Relaxed structures from a DFT study of octafluorocyclobutane adsorbed on bare RuAl(110)

They can include metastable forms and reference structures, such as a clean host or a free molecule. Learned potentials proposed many of the starting structures, and made any amorphous part.

A slab (Al32C4F8Ru32), relaxed in r2SCAN+rVV10 with the first 32 atoms held:
76
Lattice="11.9071 0 0 -5.9535 8.4196 0 0 0 27" pbc="T T F"
Al 1.488 0 5
Al 4.465 0 5
Al 7.442 0 5
Al 10.419 0 5
Ru 0 2.105 5
Ru 2.977 2.105 5
Ru 5.954 2.105 5
Ru 8.93 2.105 5
Al -1.488 4.21 5
Al 1.488 4.21 5
Al 4.465 4.21 5
Al 7.442 4.21 5
Ru -2.977 6.315 5
Ru 0 6.315 5
Ru 2.977 6.315 5
Ru 5.954 6.315 5
Ru 0 0 7.105
Ru 2.977 0 7.105
Ru 5.954 0 7.105
Ru 8.93 0 7.105
Al -1.488 2.105 7.105
Al 1.488 2.105 7.105
Al 4.465 2.105 7.105
Al 7.442 2.105 7.105
Ru -2.977 4.21 7.105
Ru 0 4.21 7.105
Ru 2.977 4.21 7.105
Ru 5.954 4.21 7.105
Al -4.465 6.315 7.105
Al -1.488 6.315 7.105
Al 1.488 6.315 7.105
Al 4.465 6.315 7.105
Al 1.489 0.001 9.188
Al 4.465 0 9.19
Al 10.419 0 9.189
Ru -0.001 2.106 9.192
Ru 2.978 2.107 9.192
Ru 5.954 2.106 9.192
Ru 8.929 2.105 9.191
Al -1.487 4.209 9.192
Al 1.488 4.21 9.201
Al 4.464 4.21 9.192
Al 7.442 4.21 9.189
Ru -2.977 6.314 9.192
Ru -0.001 6.313 9.192
Ru 2.978 6.313 9.192
Ru 5.955 6.314 9.191
Al 1.488 8.419 9.188
Ru 0.002 0.001 11.287
Ru 2.974 0.002 11.287
Al 1.489 2.109 11.277
Al 4.469 2.1 11.285
Al 7.442 2.104 11.288
Al 10.415 2.101 11.281
Ru -0.01 4.21 11.302
Ru 2.987 4.209 11.302
Ru 5.957 4.21 11.285
Ru 8.928 4.21 11.285
Al -4.465 6.316 11.288
Al -1.492 6.32 11.286
Al 1.488 6.31 11.278
Al 4.469 6.319 11.281
Ru 0.003 8.418 11.287
Ru 2.975 8.419 11.287
F -0.19 4.21 14.292
F 3.18 4.179 14.281
F 1.118 2.48 14.643
F 1.874 5.907 14.651
C 0.852 3.747 14.989
C 2.142 4.638 14.988
C 0.767 3.91 16.548
C 2.236 4.465 16.545
F 3.124 3.521 16.886
F -0.118 4.851 16.9
F 0.559 2.795 17.243
F 2.449 5.575 17.247

A slab (Al32C4F8Ru32), relaxed in r2SCAN+rVV10 with the first 32 atoms held:
76
Lattice="11.9071 0 0 -5.9535 8.4196 0 0 0 27" pbc="T T F"
Al 1.488 0 5
Al 4.465 0 5
Al 7.442 0 5
Al 10.419 0 5
Ru 0 2.105 5
Ru 2.977 2.105 5
Ru 5.954 2.105 5
Ru 8.93 2.105 5
Al -1.488 4.21 5
Al 1.488 4.21 5
Al 4.465 4.21 5
Al 7.442 4.21 5
Ru -2.977 6.315 5
Ru 0 6.315 5
Ru 2.977 6.315 5
Ru 5.954 6.315 5
Ru 0 0 7.105
Ru 2.977 0 7.105
Ru 5.954 0 7.105
Ru 8.93 0 7.105
Al -1.488 2.105 7.105
Al 1.488 2.105 7.105
Al 4.465 2.105 7.105
Al 7.442 2.105 7.105
Ru -2.977 4.21 7.105
Ru 0 4.21 7.105
Ru 2.977 4.21 7.105
Ru 5.954 4.21 7.105
Al -4.465 6.315 7.105
Al -1.488 6.315 7.105
Al 1.488 6.315 7.105
Al 4.465 6.315 7.105
Al 1.488 0.001 9.188
Al 4.465 0 9.189
Al 10.419 0 9.19
Ru -0.001 2.106 9.191
Ru 2.978 2.106 9.192
Ru 5.955 2.105 9.191
Ru 8.93 2.105 9.191
Al -1.487 4.21 9.192
Al 1.488 4.21 9.201
Al 4.464 4.21 9.192
Al 7.442 4.21 9.189
Ru -2.978 6.314 9.191
Ru -0.001 6.313 9.192
Ru 2.978 6.313 9.191
Ru 5.955 6.314 9.191
Al 1.489 8.418 9.188
Ru 0.002 0.002 11.287
Ru 2.974 0.001 11.286
Al 1.488 2.109 11.277
Al 4.469 2.1 11.282
Al 7.442 2.104 11.288
Al 10.415 2.1 11.283
Ru -0.01 4.21 11.302
Ru 2.987 4.21 11.302
Ru 5.957 4.21 11.285
Ru 8.927 4.21 11.285
Al -4.465 6.316 11.288
Al -1.492 6.319 11.283
Al 1.489 6.31 11.278
Al 4.469 6.319 11.283
Ru 0.003 8.418 11.286
Ru 2.975 8.418 11.288
F -0.186 4.128 14.282
F 3.18 4.261 14.277
F 1.93 2.492 14.64
F 1.065 5.894 14.65
C 2.157 3.768 14.982
C 0.838 4.617 14.986
C 2.244 3.938 16.539
C 0.756 4.439 16.543
F -0.095 3.462 16.884
F 3.096 4.912 16.884
F 2.497 2.834 17.237
F 0.505 5.539 17.247

A slab (Al32C4F8Ru32), relaxed in r2SCAN+rVV10 with the first 32 atoms held:
76
Lattice="11.9071 0 0 -5.9535 8.4196 0 0 0 27" pbc="T T F"
Al 1.488 0 5
Al 4.465 0 5
Al 7.442 0 5
Al 10.419 0 5
Ru 0 2.105 5
Ru 2.977 2.105 5
Ru 5.954 2.105 5
Ru 8.93 2.105 5
Al -1.488 4.21 5
Al 1.488 4.21 5
Al 4.465 4.21 5
Al 7.442 4.21 5
Ru -2.977 6.315 5
Ru 0 6.315 5
Ru 2.977 6.315 5
Ru 5.954 6.315 5
Ru 0 0 7.105
Ru 2.977 0 7.105
Ru 5.954 0 7.105
Ru 8.93 0 7.105
Al -1.488 2.105 7.105
Al 1.488 2.105 7.105
Al 4.465 2.105 7.105
Al 7.442 2.105 7.105
Ru -2.977 4.21 7.105
Ru 0 4.21 7.105
Ru 2.977 4.21 7.105
Ru 5.954 4.21 7.105
Al -4.465 6.315 7.105
Al -1.488 6.315 7.105
Al 1.488 6.315 7.105
Al 4.465 6.315 7.105
Al 1.488 0 9.194
Al 4.465 0.001 9.192
Al 7.442 0 9.19
Al 10.42 0 9.192
Ru -0.001 2.104 9.191
Ru 2.978 2.104 9.191
Ru 5.955 2.105 9.192
Ru 8.93 2.104 9.192
Al -1.489 4.21 9.189
Al 1.488 4.209 9.188
Al 4.465 4.21 9.189
Al 7.442 4.211 9.189
Ru -2.975 6.316 9.192
Ru 0 6.315 9.193
Ru 2.976 6.315 9.191
Ru 5.953 6.316 9.191
Ru 2.979 -0.001 11.294
Ru 5.955 0 11.287
Ru 8.929 0 11.287
Ru 11.905 0.001 11.294
Al -1.489 2.107 11.286
Al 1.488 2.106 11.277
Al 4.467 2.107 11.283
Al 7.442 2.106 11.288
Ru -2.977 4.209 11.287
Ru 0.001 4.21 11.287
Ru 2.976 4.21 11.287
Ru 5.954 4.21 11.288
Al -4.465 6.313 11.278
Al -1.488 6.313 11.287
Al 1.489 6.314 11.288
Al 4.463 6.312 11.282
F 3.136 0.352 14.323
F 5.76 8.141 14.304
F 1.086 2.042 14.694
F -4.101 6.452 14.707
C 2.553 0.246 15.529
C -5.577 8.251 15.517
C 1.256 1.127 15.65
C -4.282 7.37 15.656
F 3.458 0.422 16.488
F 5.413 8.079 16.465
F 1.142 1.692 16.857
F -4.183 6.809 16.867

A slab (Al32C4F8Ru32), relaxed in rev-vdW-DF2 with the first 32 atoms held:
76
Lattice="11.9714 0 0 -5.9857 8.465 0 0 0 27.1458" pbc="T T F"
Al 1.496 0 5.027
Al 4.489 0 5.027
Al 7.482 0 5.027
Al 10.475 0 5.027
Ru 0 2.116 5.027
Ru 2.993 2.116 5.027
Ru 5.986 2.116 5.027
Ru 8.978 2.116 5.027
Al -1.496 4.233 5.027
Al 1.496 4.233 5.027
Al 4.489 4.233 5.027
Al 7.482 4.233 5.027
Ru -2.993 6.349 5.027
Ru 0 6.349 5.027
Ru 2.993 6.349 5.027
Ru 5.986 6.349 5.027
Ru 0 0 7.143
Ru 2.993 0 7.143
Ru 5.986 0 7.143
Ru 8.978 0 7.143
Al -1.496 2.116 7.143
Al 1.496 2.116 7.143
Al 4.489 2.116 7.143
Al 7.482 2.116 7.143
Ru -2.993 4.233 7.143
Ru 0 4.233 7.143
Ru 2.993 4.233 7.143
Ru 5.986 4.233 7.143
Al -4.489 6.349 7.143
Al -1.496 6.349 7.143
Al 1.496 6.349 7.143
Al 4.489 6.349 7.143
Al 1.496 0.001 9.232
Al 4.489 0 9.232
Al 7.482 -0.001 9.232
Al 10.475 0 9.233
Ru 0 2.117 9.241
Ru 2.993 2.117 9.241
Ru 5.986 2.116 9.241
Ru 8.978 2.116 9.241
Al -1.496 4.232 9.233
Al 1.497 4.232 9.237
Al 4.489 4.232 9.233
Al 7.482 4.232 9.232
Ru -2.993 6.349 9.241
Ru 0 6.348 9.241
Ru 2.994 6.348 9.241
Ru 5.986 6.349 9.241
Ru 0.002 0.001 11.33
Ru 2.992 0 11.329
Ru 5.987 0 11.329
Ru 8.977 0 11.33
Ru -2.994 4.233 11.329
Ru -0.005 4.232 11.335
Ru 2.998 4.233 11.335
Ru 5.987 4.233 11.329
Al 1.497 2.118 11.365
Al 4.491 2.114 11.367
Al 7.482 2.116 11.371
Al 10.473 2.113 11.369
Al -4.489 6.349 11.371
Al 1.497 6.347 11.363
Al -1.498 6.352 11.367
Al 4.491 6.352 11.368
F -0.185 4.21 14.566
F 3.216 4.348 14.566
F 1.088 5.995 14.843
F 1.943 2.574 14.907
C 0.856 4.726 15.243
C 2.174 3.857 15.26
C 2.25 4.034 16.828
C 0.778 4.609 16.816
F -0.128 3.689 17.209
F 3.155 4.968 17.186
F 2.437 2.911 17.536
F 0.59 5.758 17.48

A slab (Al32C4F8Ru32), relaxed in vdW-DF2 with the first 32 atoms held:
76
Lattice="12.2309 0 0 -6.1155 8.6486 0 0 0 27.7344" pbc="T T F"
Al 1.528 0 5.136
Al 4.586 0 5.136
Al 7.644 0 5.136
Al 10.702 0 5.136
Ru 0 2.162 5.136
Ru 3.058 2.162 5.136
Ru 6.116 2.162 5.136
Ru 9.173 2.162 5.136
Al -1.529 4.324 5.136
Al 1.529 4.324 5.136
Al 4.586 4.324 5.136
Al 7.644 4.324 5.136
Ru -3.058 6.487 5.136
Ru 0 6.487 5.136
Ru 3.058 6.487 5.136
Ru 6.116 6.487 5.136
Ru 0 0 7.298
Ru 3.058 0 7.298
Ru 6.116 0 7.298
Ru 9.173 0 7.298
Al -1.528 2.162 7.298
Al 1.529 2.162 7.298
Al 4.586 2.162 7.298
Al 7.644 2.162 7.298
Ru -3.058 4.324 7.298
Ru 0 4.324 7.298
Ru 3.058 4.324 7.298
Ru 6.116 4.324 7.298
Al -4.586 6.487 7.298
Al -1.528 6.487 7.298
Al 1.529 6.487 7.298
Al 4.586 6.487 7.298
Al 1.529 0.001 9.431
Al 4.587 0 9.432
Al 7.644 0 9.431
Al 10.702 0 9.432
Ru -0.001 2.163 9.438
Ru 3.058 2.163 9.438
Ru 6.116 2.162 9.438
Ru 9.173 2.162 9.438
Al -1.529 4.324 9.432
Al 1.529 4.324 9.434
Al 4.587 4.324 9.432
Al 7.644 4.324 9.431
Ru -3.058 6.487 9.438
Ru 0 6.486 9.438
Ru 3.058 6.486 9.438
Ru 6.116 6.487 9.438
Ru 0.001 0 11.581
Ru 3.057 0 11.58
Ru 6.117 0 11.58
Ru 9.172 0 11.581
Al 1.529 2.163 11.604
Al 4.588 2.159 11.609
Al 7.644 2.162 11.613
Al 10.701 2.159 11.611
Ru -3.058 4.324 11.579
Ru -0.004 4.324 11.582
Ru 3.062 4.325 11.582
Ru 6.116 4.324 11.58
Al -4.587 6.486 11.613
Al -1.53 6.489 11.61
Al 1.529 6.485 11.607
Al 4.588 6.489 11.612
F -0.203 4.235 14.92
F 3.248 4.291 14.944
F 1.901 2.524 15.17
F 1.14 5.998 15.2
C 2.164 3.795 15.603
C 0.871 4.719 15.603
C 2.221 3.892 17.188
C 0.792 4.588 17.185
F -0.201 3.74 17.587
F 3.208 4.731 17.623
F 2.298 2.707 17.847
F 0.704 5.758 17.868
